Relaxed structures: Fm-3m Al(100) on P-3m1 AgScSe2(10-12)

14 cells of Al(100) on 3 of AgScSe2(10-12), with [015] along [4-2-2-3]; the film is strained by +2.2% and −3.0% in the plane and +0.7% along its normal. The learned potential PET-MAD placed the film on the substrate, for up to three pairs of terminations. DFT then relaxed up to 6 Å on each side of the interface, with the rest of the substrate held and the rest of the film rigid, and the same atoms of each slab alone.

The interface (Ag30Al84Sc30Se60), relaxed in r2SCAN+rVV10:
204
Lattice="3.8851 9.4193 0 -11.6552 0 0 0 0 48" pbc="T T F"
Se -9.713 3.783 6.952
Se -5.828 3.783 6.952
Se -1.943 3.783 6.952
Se -9.712 0.106 7.309
Se -5.827 0.106 7.309
Se -1.942 0.106 7.309
Sc -7.772 1.993 7.413
Sc -3.887 1.993 7.413
Sc -0.002 1.993 7.413
Ag -5.833 6.944 7.639
Ag -1.948 6.944 7.639
Ag 1.937 6.944 7.639
Se -7.772 6.162 9.333
Se -3.887 6.162 9.333
Se -0.002 6.162 9.333
Ag -7.777 9.019 9.451
Ag -3.891 9.019 9.451
Ag -0.006 9.019 9.451
Sc -9.714 4.293 9.567
Sc -5.83 4.293 9.567
Sc -1.944 4.293 9.567
Se -7.769 2.423 9.976
Se -3.884 2.423 9.976
Se 0.001 2.423 9.976
Se -5.828 8.6 11.655
Se -1.943 8.6 11.655
Se 1.942 8.6 11.655
Ag -9.713 2.013 11.969
Ag -5.828 2.013 11.969
Ag -1.942 2.013 11.969
Sc -7.77 6.723 11.969
Sc -3.885 6.723 11.969
Sc 0 6.723 11.969
Se -5.828 4.845 12.283
Se -1.943 4.845 12.283
Se 1.942 4.845 12.283
Se -7.77 1.584 14.01
Se -3.885 1.584 14.01
Se 0 1.584 14.01
Ag -7.77 4.417 14.323
Ag -3.885 4.417 14.323
Ag 0 4.417 14.323
Sc -5.828 9.126 14.323
Sc -1.942 9.126 14.323
Sc 1.942 9.126 14.323
Se -7.77 7.249 14.637
Se -3.885 7.249 14.637
Se 0 7.249 14.637
Se -9.713 3.988 16.364
Se -5.828 3.988 16.364
Se -1.942 3.988 16.364
Sc -7.77 2.111 16.678
Sc -3.885 2.111 16.678
Sc 0 2.111 16.678
Ag -5.828 6.82 16.678
Ag -1.943 6.82 16.678
Ag 1.942 6.82 16.678
Se -9.713 0.233 16.991
Se -5.828 0.233 16.991
Se -1.942 0.233 16.991
Se -7.77 6.391 18.718
Se -3.885 6.391 18.718
Se 0 6.391 18.718
Sc -9.713 4.514 19.032
Sc -5.828 4.514 19.032
Sc -1.942 4.514 19.032
Ag -7.77 9.224 19.032
Ag -3.885 9.224 19.032
Ag 0 9.224 19.032
Se -7.77 2.637 19.346
Se -3.885 2.637 19.346
Se 0 2.637 19.346
Se -5.828 8.795 21.073
Se -1.943 8.795 21.073
Se 1.942 8.795 21.073
Ag -9.713 2.208 21.386
Ag -5.828 2.208 21.386
Ag -1.942 2.208 21.386
Sc -7.77 6.918 21.386
Sc -3.885 6.918 21.386
Sc 0 6.918 21.386
Se -5.828 5.041 21.7
Se -1.942 5.041 21.7
Se 1.942 5.041 21.7
Se -7.77 1.78 23.427
Se -3.885 1.78 23.427
Se 0 1.78 23.427
Ag -7.77 4.612 23.741
Ag -3.885 4.612 23.741
Ag 0 4.612 23.741
Sc -5.828 9.322 23.741
Sc -1.943 9.322 23.741
Sc 1.942 9.322 23.741
Se -7.783 7.448 24.049
Se -3.88 7.462 24.02
Se -0.002 7.447 24.057
Se -5.842 4.142 25.689
Se -1.943 4.179 25.697
Se -9.74 4.201 25.768
Sc -7.807 2.303 26.049
Sc -0.01 2.274 26.049
Ag -5.866 7.005 25.965
Sc -3.854 2.249 26.052
Ag -1.904 7.103 26.073
Ag 1.825 7.11 26.182
Se -1.924 0.441 26.426
Se -9.717 0.445 26.484
Se -5.838 0.47 26.451
Se -3.937 6.676 27.894
Se -7.836 6.652 28.106
Sc -5.815 4.835 28.233
Sc -1.986 4.87 28.24
Se -0.041 6.7 28.274
Sc 1.888 4.81 28.386
Se -3.877 2.944 28.65
Se -7.754 2.944 28.689
Se -0.11 2.93 28.698
Ag -7.572 9.313 28.839
Ag -5.689 0.069 29.115
Ag -4.685 8.962 29.17
Al -8.47 6.747 30.758
Al -7.388 1.352 30.914
Al -4.642 2.004 30.924
Al -1.849 2.77 30.922
Al 0.406 6.117 30.863
Al -1.339 0.047 30.972
Al -10.167 0.66 31.025
Al 0.97 3.472 31.041
Al -7.984 4.115 31.018
Al -0.157 8.789 31.04
Al -2.398 5.417 31.136
Al -5.743 7.37 31.063
Al -2.947 8.073 31.07
Al -5.222 4.764 31.158
Al -0.203 1.715 32.934
Al -9.038 2.386 32.932
Al 1.527 7.765 32.937
Al -5.75 0.342 33.031
Al -2.98 1.029 32.977
Al -6.309 3.037 32.951
Al -3.51 3.709 32.986
Al -0.72 4.411 32.997
Al 2.033 5.106 33.044
Al -6.884 5.75 33.044
Al -1.237 7.076 32.999
Al -7.409 8.451 32.98
Al -4.626 9.113 33.033
Al -4.079 6.411 33.056
Al -1.307 0.033 35.01
Al -10.196 0.694 34.994
Al -7.419 1.367 34.993
Al -4.626 2.046 34.985
Al -1.835 2.725 34.974
Al 0.942 3.396 34.989
Al -7.949 4.064 34.995
Al -5.189 4.738 35.015
Al -2.394 5.402 35.03
Al 0.367 6.079 35.005
Al -8.532 6.766 35.012
Al -5.745 7.434 35.01
Al -2.935 8.098 35.013
Al -0.157 8.784 35.002
Al -5.735 0.365 36.978
Al -2.96 1.038 36.978
Al -0.185 1.711 36.978
Al -9.065 2.384 36.978
Al -6.29 3.057 36.978
Al -3.515 3.729 36.978
Al -0.74 4.402 36.978
Al 2.035 5.075 36.978
Al -6.845 5.748 36.978
Al -4.07 6.421 36.978
Al -1.295 7.093 36.978
Al 1.48 7.766 36.978
Al -7.4 8.439 36.978
Al -4.625 9.112 36.978
Al -1.296 0.026 38.999
Al -10.176 0.699 38.999
Al -7.401 1.372 38.999
Al -4.626 2.045 38.999
Al -1.851 2.718 38.999
Al 0.924 3.39 38.999
Al -7.956 4.063 38.999
Al -5.181 4.736 38.999
Al -2.406 5.409 38.999
Al 0.369 6.082 38.999
Al -8.511 6.754 38.999
Al -5.736 7.427 38.999
Al -2.961 8.1 38.999
Al -0.186 8.773 38.999
Al -5.735 0.364 41.037
Al -2.96 1.037 41.037
Al -0.185 1.71 41.037
Al -9.065 2.383 41.037
Al -6.29 3.055 41.037
Al -3.515 3.728 41.037
Al -0.74 4.401 41.037
Al 2.035 5.074 41.037
Al -6.845 5.747 41.037
Al -4.07 6.42 41.037
Al -1.295 7.092 41.037
Al 1.48 7.765 41.037
Al -7.4 8.438 41.037
Al -4.625 9.111 41.037

The strained slab of Fm-3m Al(100) alone (Al84), relaxed in r2SCAN+rVV10:
84
Lattice="3.8851 9.4193 0 -11.6552 0 0 0 0 24" pbc="T T F"
Al -1.296 0.038 6.96
Al -10.176 0.711 6.96
Al -7.401 1.384 6.96
Al -4.626 2.057 6.96
Al -1.851 2.729 6.96
Al 0.924 3.402 6.96
Al -7.956 4.075 6.96
Al -5.181 4.748 6.96
Al -2.406 5.421 6.96
Al 0.369 6.093 6.96
Al -8.511 6.766 6.96
Al -5.736 7.439 6.96
Al -2.961 8.112 6.96
Al -0.186 8.785 6.96
Al -5.736 0.374 9.011
Al -2.961 1.047 9.011
Al -0.186 1.72 9.011
Al -9.066 2.393 9.011
Al -6.291 3.066 9.011
Al -3.516 3.739 9.011
Al -0.741 4.411 9.011
Al 2.034 5.084 9.011
Al -6.846 5.757 9.011
Al -4.071 6.43 9.011
Al -1.296 7.103 9.011
Al 1.479 7.775 9.011
Al -7.401 8.448 9.011
Al -4.626 9.121 9.011
Al -1.296 0.038 11.045
Al -10.176 0.711 11.045
Al -7.401 1.384 11.045
Al -4.626 2.057 11.045
Al -1.851 2.729 11.045
Al 0.925 3.402 11.045
Al -7.956 4.075 11.045
Al -5.181 4.748 11.045
Al -2.406 5.421 11.045
Al 0.369 6.094 11.045
Al -8.511 6.766 11.045
Al -5.736 7.439 11.045
Al -2.961 8.112 11.045
Al -0.186 8.785 11.045
Al -5.736 0.375 13.012
Al -2.961 1.048 13.012
Al -0.186 1.72 13.012
Al -9.066 2.393 13.012
Al -6.291 3.066 13.012
Al -3.515 3.739 13.012
Al -0.741 4.412 13.012
Al 2.035 5.084 13.012
Al -6.846 5.757 13.012
Al -4.071 6.43 13.012
Al -1.296 7.103 13.012
Al 1.48 7.776 13.012
Al -7.401 8.448 13.012
Al -4.626 9.121 13.012
Al -1.296 0.036 15.033
Al -10.176 0.709 15.033
Al -7.401 1.381 15.033
Al -4.626 2.054 15.033
Al -1.851 2.727 15.033
Al 0.924 3.4 15.033
Al -7.956 4.073 15.033
Al -5.181 4.745 15.033
Al -2.406 5.418 15.033
Al 0.369 6.091 15.033
Al -8.511 6.764 15.033
Al -5.736 7.437 15.033
Al -2.961 8.109 15.033
Al -0.186 8.782 15.033
Al -5.735 0.374 17.071
Al -2.96 1.046 17.071
Al -0.185 1.719 17.071
Al -9.066 2.392 17.071
Al -6.29 3.065 17.071
Al -3.515 3.738 17.071
Al -0.74 4.41 17.071
Al 2.035 5.083 17.071
Al -6.845 5.756 17.071
Al -4.07 6.429 17.071
Al -1.295 7.102 17.071
Al 1.48 7.774 17.071
Al -7.4 8.447 17.071
Al -4.625 9.12 17.071
